Relaxed structures: R-3m TlSbTe2(10-14) on F-43m CdTe(110)

3 cells of TlSbTe2(10-14) on 4 of CdTe(110), with [20-2-1] along [1-10]; the film is strained by −0.8% and −2.2% in the plane and +0.3% along its normal. The learned potential PET-MAD placed the film on the substrate, for up to three pairs of terminations. DFT then relaxed up to 6 Å on each side of the interface, with the rest of the substrate held and the rest of the film rigid, and the same atoms of each slab alone.

The interface (40 Cd, 21 Sb, 82 Te and 21 Tl atoms), relaxed in r2SCAN+rVV10:
164
Lattice="9.2304 0 0 0 13.0538 0 0 0 57.6" pbc="T T F"
Te 4.613 5.041 7.151
Te 9.228 5.041 7.151
Te 4.613 11.568 7.151
Te 9.228 11.568 7.151
Cd 2.304 3.733 7.958
Cd 6.919 3.733 7.958
Cd 2.304 10.26 7.958
Cd 6.919 10.26 7.958
Cd 4.614 6.459 9.572
Cd 9.229 6.459 9.572
Cd 4.614 12.986 9.572
Cd 9.229 12.986 9.572
Te 2.305 1.579 9.7
Te 6.92 1.579 9.7
Te 2.305 8.106 9.7
Te 6.92 8.106 9.7
Cd 2.308 3.264 11.962
Cd 6.923 3.264 11.962
Te 0 4.895 11.962
Te 4.615 4.895 11.962
Cd 2.308 9.79 11.962
Cd 6.923 9.79 11.962
Te 0 11.422 11.962
Te 4.615 11.422 11.962
Cd 0 0 14.27
Cd 4.615 0 14.27
Te 2.308 1.632 14.27
Te 6.923 1.632 14.27
Cd 0 6.527 14.27
Cd 4.615 6.527 14.27
Te 2.308 8.159 14.27
Te 6.923 8.159 14.27
Cd 2.308 3.264 16.577
Cd 6.923 3.264 16.577
Te 0 4.895 16.577
Te 4.615 4.895 16.577
Cd 2.308 9.79 16.577
Cd 6.923 9.79 16.577
Te 0 11.422 16.577
Te 4.615 11.422 16.577
Cd 0 0 18.885
Cd 4.615 0 18.885
Te 2.308 1.632 18.885
Te 6.923 1.632 18.885
Cd 0 6.527 18.885
Cd 4.615 6.527 18.885
Te 2.308 8.159 18.885
Te 6.923 8.159 18.885
Cd 2.308 3.264 21.192
Cd 6.923 3.264 21.192
Te 0 4.895 21.192
Te 4.615 4.895 21.192
Cd 2.308 9.79 21.192
Cd 6.923 9.79 21.192
Te 0 11.422 21.192
Te 4.615 11.422 21.192
Cd 0 0 23.5
Cd 4.615 0 23.5
Te 2.308 1.632 23.5
Te 6.923 1.632 23.5
Cd 0 6.527 23.5
Cd 4.615 6.527 23.5
Te 2.308 8.159 23.5
Te 6.923 8.159 23.5
Cd 6.945 9.84 25.713
Cd 2.321 9.951 25.651
Cd 6.946 3.215 25.832
Cd 2.335 3.272 25.823
Te 4.655 11.445 25.765
Te 9.223 11.448 25.772
Te 0.009 4.911 25.896
Te 4.651 4.918 25.915
Cd 9.189 6.839 27.973
Te 2.306 8.349 27.966
Cd 4.615 0.008 28.075
Te 7.004 1.521 28.076
Te 2.311 1.614 28.127
Cd 4.649 6.779 28.063
Te 6.925 8.406 28.075
Cd 0.101 12.936 28.164
Tl 7 4.431 29.719
Te 4.45 11.479 30.507
Te 0.313 11.451 30.698
Sb 2.349 9.099 30.893
Te 4.593 6.881 30.997
Sb 2.446 0.649 31.148
Tl 6.986 0.46 31.241
Te 4.622 2.791 31.191
Te 0.192 7.007 31.171
Tl 6.988 9.347 31.154
Te 0.161 2.737 31.306
Sb 2.475 4.81 31.289
Tl 4.88 11.392 33.957
Te 2.46 0.51 34.117
Te 2.424 4.891 34.145
Te 2.447 9.228 34.068
Sb 0.189 2.71 34.224
Tl 4.931 2.707 34.345
Sb 0.244 7.078 34.267
Tl 4.934 7.071 34.275
Te 7.39 4.886 34.392
Sb 0.347 11.392 34.391
Te 7.391 0.504 34.487
Te 7.411 9.248 34.495
Te 0.429 2.699 37.365
Te 0.429 7.05 37.365
Te 0.429 11.402 37.365
Tl 2.895 0.529 37.501
Sb 7.512 0.529 37.499
Tl 2.895 4.88 37.501
Sb 7.512 4.881 37.499
Tl 2.895 9.231 37.501
Sb 7.512 9.232 37.499
Te 5.363 2.706 37.628
Te 5.363 7.058 37.628
Te 5.363 11.409 37.628
Te 7.548 0.523 40.586
Te 7.548 4.875 40.586
Te 7.548 9.226 40.586
Tl 0.784 2.704 40.722
Sb 5.401 2.705 40.72
Tl 0.784 7.056 40.722
Sb 5.401 7.056 40.72
Tl 0.784 11.407 40.722
Sb 5.401 11.408 40.72
Te 3.252 0.531 40.849
Te 3.252 4.882 40.849
Te 3.252 9.233 40.849
Te 5.437 2.699 43.806
Te 5.437 7.05 43.806
Te 5.437 11.402 43.806
Sb 3.29 0.529 43.941
Tl 7.903 0.529 43.943
Sb 3.29 4.881 43.941
Tl 7.903 4.88 43.943
Sb 3.29 9.232 43.941
Tl 7.903 9.231 43.943
Te 1.141 2.706 44.07
Te 1.141 7.058 44.07
Te 1.141 11.409 44.07
Te 3.493 0.517 47.087
Te 3.493 4.869 47.087
Te 3.493 9.22 47.087
Tl 5.94 2.692 47.167
Tl 5.94 7.043 47.167
Tl 5.94 11.395 47.167
Te 8.414 0.516 47.308
Sb 1.408 2.7 47.279
Te 8.414 4.867 47.308
Sb 1.408 7.051 47.279
Te 8.414 9.219 47.308
Sb 1.408 11.403 47.279
Sb 8.279 0.526 50.176
Te 1.365 2.691 50.204
Sb 8.279 4.877 50.176
Te 1.365 7.042 50.204
Sb 8.279 9.229 50.176
Te 1.365 11.393 50.204
Tl 3.773 0.516 50.425
Tl 3.773 4.868 50.425
Tl 3.773 9.219 50.425
Te 6.27 2.695 50.467
Te 6.27 7.046 50.467
Te 6.27 11.398 50.467

The strained slab of R-3m TlSbTe2(10-14) alone (21 Sb, 42 Te and 21 Tl atoms), relaxed in r2SCAN+rVV10:
84
Lattice="9.2304 0 0 0 13.0538 0 0 0 33.6" pbc="T T F"
Tl 7.096 0.523 7.115
Te 4.623 2.698 7.08
Tl 7.095 4.873 7.115
Te 4.624 7.049 7.08
Tl 7.096 9.225 7.116
Te 4.624 11.401 7.081
Te 0.336 2.697 7.324
Te 0.336 7.049 7.323
Te 0.336 11.4 7.323
Sb 2.579 0.526 7.38
Sb 2.578 4.878 7.381
Sb 2.579 9.229 7.381
Te 2.482 0.524 10.237
Sb 0.268 2.701 10.247
Te 2.483 4.876 10.237
Sb 0.268 7.052 10.247
Te 2.482 9.227 10.237
Sb 0.268 11.403 10.247
Tl 4.962 2.7 10.313
Tl 4.962 7.051 10.313
Tl 4.962 11.402 10.314
Te 7.41 0.525 10.453
Te 7.41 4.876 10.452
Te 7.41 9.227 10.453
Te 0.51 2.704 13.447
Te 0.51 7.056 13.447
Te 0.51 11.407 13.447
Tl 2.976 0.534 13.583
Sb 7.593 0.535 13.581
Tl 2.976 4.885 13.583
Sb 7.593 4.886 13.581
Tl 2.976 9.236 13.583
Sb 7.593 9.237 13.581
Te 5.444 2.711 13.71
Te 5.444 7.063 13.71
Te 5.444 11.414 13.71
Te 7.629 0.529 16.668
Te 7.629 4.88 16.668
Te 7.629 9.231 16.668
Tl 0.865 2.709 16.804
Sb 5.482 2.71 16.802
Tl 0.865 7.061 16.804
Sb 5.482 7.061 16.802
Tl 0.865 11.412 16.804
Sb 5.482 11.413 16.802
Te 3.333 0.536 16.931
Te 3.333 4.887 16.931
Te 3.333 9.238 16.931
Te 5.518 2.704 19.889
Te 5.518 7.056 19.889
Te 5.518 11.407 19.889
Sb 3.371 0.535 20.023
Tl 7.984 0.534 20.025
Sb 3.371 4.886 20.023
Tl 7.984 4.885 20.025
Sb 3.371 9.237 20.023
Tl 7.984 9.236 20.025
Te 1.222 2.711 20.152
Te 1.222 7.063 20.152
Te 1.222 11.414 20.152
Te 3.574 0.523 23.169
Tl 6.02 2.697 23.249
Te 3.574 4.874 23.169
Tl 6.02 7.049 23.249
Te 3.574 9.225 23.169
Tl 6.02 11.4 23.249
Te 8.495 0.521 23.39
Sb 1.488 2.705 23.361
Te 8.495 4.873 23.39
Sb 1.488 7.057 23.361
Te 8.495 9.224 23.39
Sb 1.488 11.408 23.361
Sb 8.36 0.531 26.258
Te 1.446 2.696 26.286
Sb 8.36 4.883 26.258
Te 1.446 7.047 26.286
Sb 8.36 9.234 26.258
Te 1.446 11.398 26.286
Tl 3.853 0.522 26.507
Te 6.351 2.7 26.549
Tl 3.853 4.873 26.507
Te 6.351 7.051 26.549
Tl 3.853 9.224 26.507
Te 6.351 11.403 26.549
